Relaxed structures: Sb4TeSe3Br4

In Sb4TeSe3Br4, every Br atom was replaced by Cl or I. Each began in the structure of Sb4TeSe3Br4, and the atoms and the lattice relaxed within its symmetry.

Sb4TeSe3Br4 (P3m1), relaxed in r2SCAN+D4 (VASP):
{"group": "P3m1", "cell": {"a": 8.145, "c": 6.506}, "sites": [["Br", "1a", 0, 0, 0.2832], ["Br", "3d", 0.5077, 0.0154, 0.2792], ["Sb", "1c", "2/3", "1/3", 0.9996], ["Sb", "3d", 0.1629, 0.3258, 0.9844], ["Se", "3d", 0.3259, 0.1629, 0.7579], ["Te", "1b", "1/3", "2/3", 0.7153]]}

Sb4TeSe3Cl4 (P3m1), relaxed in rVV10 (our DFT code):
{"group": "P3m1", "cell": {"a": 8.21, "c": 6.062}, "sites": [["Cl", "1b", "1/3", "2/3", 0.2917], ["Cl", "3d", 0.3505, 0.1753, 0.2858], ["Sb", "1c", "2/3", "1/3", 0.0018], ["Sb", "3d", 0.1701, 0.3402, 0.9948], ["Se", "3d", 0.0075, 0.5037, 0.7419], ["Te", "1a", 0, 0, 0.7012]]}

Sb4TeSe3Cl4 (P3m1), relaxed in r2SCAN+D3(BJ) (our DFT code):
{"group": "P3m1", "cell": {"a": 8.14, "c": 6.15}, "sites": [["Cl", "1a", 0, 0, 0.269], ["Cl", "3d", 0.5199, 0.0398, 0.2821], ["Sb", "1c", "2/3", "1/3", 0.0256], ["Sb", "3d", 0.1612, 0.3224, 0.9865], ["Se", "3d", 0.3173, 0.1586, 0.7537], ["Te", "1b", "1/3", "2/3", 0.7009]]}

Sb4TeSe3Cl4 (P3m1), relaxed in r2SCAN+D4 (VASP):
{"group": "P3m1", "cell": {"a": 8.139, "c": 6.182}, "sites": [["Cl", "1a", 0, 0, 0.2676], ["Cl", "3d", 0.5196, 0.0392, 0.2797], ["Sb", "1c", "2/3", "1/3", 0.0244], ["Sb", "3d", 0.1613, 0.3226, 0.988], ["Se", "3d", 0.3175, 0.1588, 0.7549], ["Te", "1b", "1/3", "2/3", 0.7027]]}

Sb4TeSe3Cl4 (P3m1), relaxed in LDA (CP2K):
{"group": "P3m1", "cell": {"a": 7.98, "c": 5.883}, "sites": [["Cl", "1c", "2/3", "1/3", 0.2977], ["Cl", "3d", 0.1744, 0.3489, 0.2894], ["Sb", "1b", "1/3", "2/3", 0.9971], ["Sb", "3d", 0.3398, 0.1699, 0.9971], ["Se", "3d", 0.5037, 0.0075, 0.7368], ["Te", "1a", 0, 0, 0.6976]]}

Sb4TeSe3I4 (P3m1), relaxed in rVV10 (our DFT code):
{"group": "P3m1", "cell": {"a": 8.458, "c": 6.711}, "sites": [["I", "1b", "1/3", "2/3", 0.6923], ["I", "3d", 0.3278, 0.1639, 0.708], ["Sb", "1a", 0, 0, 0.0263], ["Sb", "3d", 0.0077, 0.5038, 0.0246], ["Se", "3d", 0.1685, 0.3369, 0.2476], ["Te", "1c", "2/3", "1/3", 0.2785]]}

Sb4TeSe3I4 (P3m1), relaxed in r2SCAN+D3(BJ) (our DFT code):
{"group": "P3m1", "cell": {"a": 8.304, "c": 6.814}, "sites": [["I", "1a", 0, 0, 0.2946], ["I", "3d", 0.5026, 0.0052, 0.2821], ["Sb", "1c", "2/3", "1/3", 0.9797], ["Sb", "3d", 0.1628, 0.3257, 0.9754], ["Se", "3d", 0.3294, 0.1647, 0.7626], ["Te", "1b", "1/3", "2/3", 0.7279]]}

Sb4TeSe3I4 (P3m1), relaxed in r2SCAN+D4 (VASP):
{"group": "P3m1", "cell": {"a": 8.316, "c": 6.86}, "sites": [["I", "1b", "1/3", "2/3", 0.7078], ["I", "3d", 0.3284, 0.1642, 0.7201], ["Sb", "1a", 0, 0, 0.0198], ["Sb", "3d", 0.0076, 0.5038, 0.0242], ["Se", "3d", 0.1686, 0.3371, 0.2355], ["Te", "1c", "2/3", "1/3", 0.2707]]}

Sb4TeSe3I4 (P3m1), relaxed in LDA (CP2K):
{"group": "P3m1", "cell": {"a": 8.232, "c": 6.536}, "sites": [["I", "1a", 0, 0, 0.3092], ["I", "3d", 0.5027, 0.0054, 0.2923], ["Sb", "1c", "2/3", "1/3", 0.9723], ["Sb", "3d", 0.1628, 0.3256, 0.9775], ["Se", "3d", 0.3294, 0.1647, 0.7504], ["Te", "1b", "1/3", "2/3", 0.7201]]}

Sb4TeSe3Cl4 (P3m1), held on the lattice of Sb4TeSe3Br4, relaxed in HSE06+D3 (VASP):
{"group": "P3m1", "cell": {"a": 8.145, "c": 6.556}, "sites": [["Cl", "1a", 0, 0, 0.7533], ["Cl", "3d", 0.5206, 0.0413, 0.7344], ["Sb", "1c", "2/3", "1/3", 0.9628], ["Sb", "3d", 0.1602, 0.3204, 0.0155], ["Se", "3d", 0.3167, 0.1583, 0.2305], ["Te", "1b", "1/3", "2/3", 0.2804]]}

Sb4TeSe3Cl4 (P3m1), held on the lattice of Sb4TeSe3Br4, relaxed in rVV10 (our DFT code):
{"group": "P3m1", "cell": {"a": 8.283, "c": 6.355}, "sites": [["Cl", "1a", 0, 0, 0.7255], ["Cl", "3d", 0.5101, 0.0202, 0.7268], ["Sb", "1c", "2/3", "1/3", 0.9897], ["Sb", "3d", 0.1628, 0.3256, 0.0067], ["Se", "3d", 0.3247, 0.1623, 0.2446], ["Te", "1b", "1/3", "2/3", 0.2882]]}

Sb4TeSe3Cl4 (P3m1), held on the lattice of Sb4TeSe3Br4, relaxed in r2SCAN+D3(BJ) (our DFT code):
{"group": "P3m1", "cell": {"a": 8.141, "c": 6.468}, "sites": [["Cl", "1a", 0, 0, 0.7473], ["Cl", "3d", 0.5199, 0.0398, 0.7253], ["Sb", "1c", "2/3", "1/3", 0.9623], ["Sb", "3d", 0.1611, 0.3222, 0.0175], ["Se", "3d", 0.3189, 0.1595, 0.2362], ["Te", "1b", "1/3", "2/3", 0.2911]]}

Sb4TeSe3Cl4 (P3m1), held on the lattice of Sb4TeSe3Br4, relaxed in r2SCAN+D4 (VASP):
{"group": "P3m1", "cell": {"a": 8.144, "c": 6.507}, "sites": [["Cl", "1b", "1/3", "2/3", 0.2513], ["Cl", "3d", 0.373, 0.1865, 0.2718], ["Sb", "1c", "2/3", "1/3", 0.0354], ["Sb", "3d", 0.1722, 0.3443, 0.9842], ["Se", "3d", 0.0145, 0.5073, 0.7655], ["Te", "1a", 0, 0, 0.7114]]}

Sb4TeSe3Cl4 (P3m1), held on the lattice of Sb4TeSe3Br4, relaxed in LDA (CP2K):
{"group": "P3m1", "cell": {"a": 8.056, "c": 6.188}, "sites": [["Cl", "1a", 0, 0, 0.2784], ["Cl", "3d", 0.507, 0.0139, 0.2738], ["Sb", "1c", "2/3", "1/3", 0.0029], ["Sb", "3d", 0.1636, 0.3271, 0.9971], ["Se", "3d", 0.3261, 0.163, 0.7526], ["Te", "1b", "1/3", "2/3", 0.7105]]}
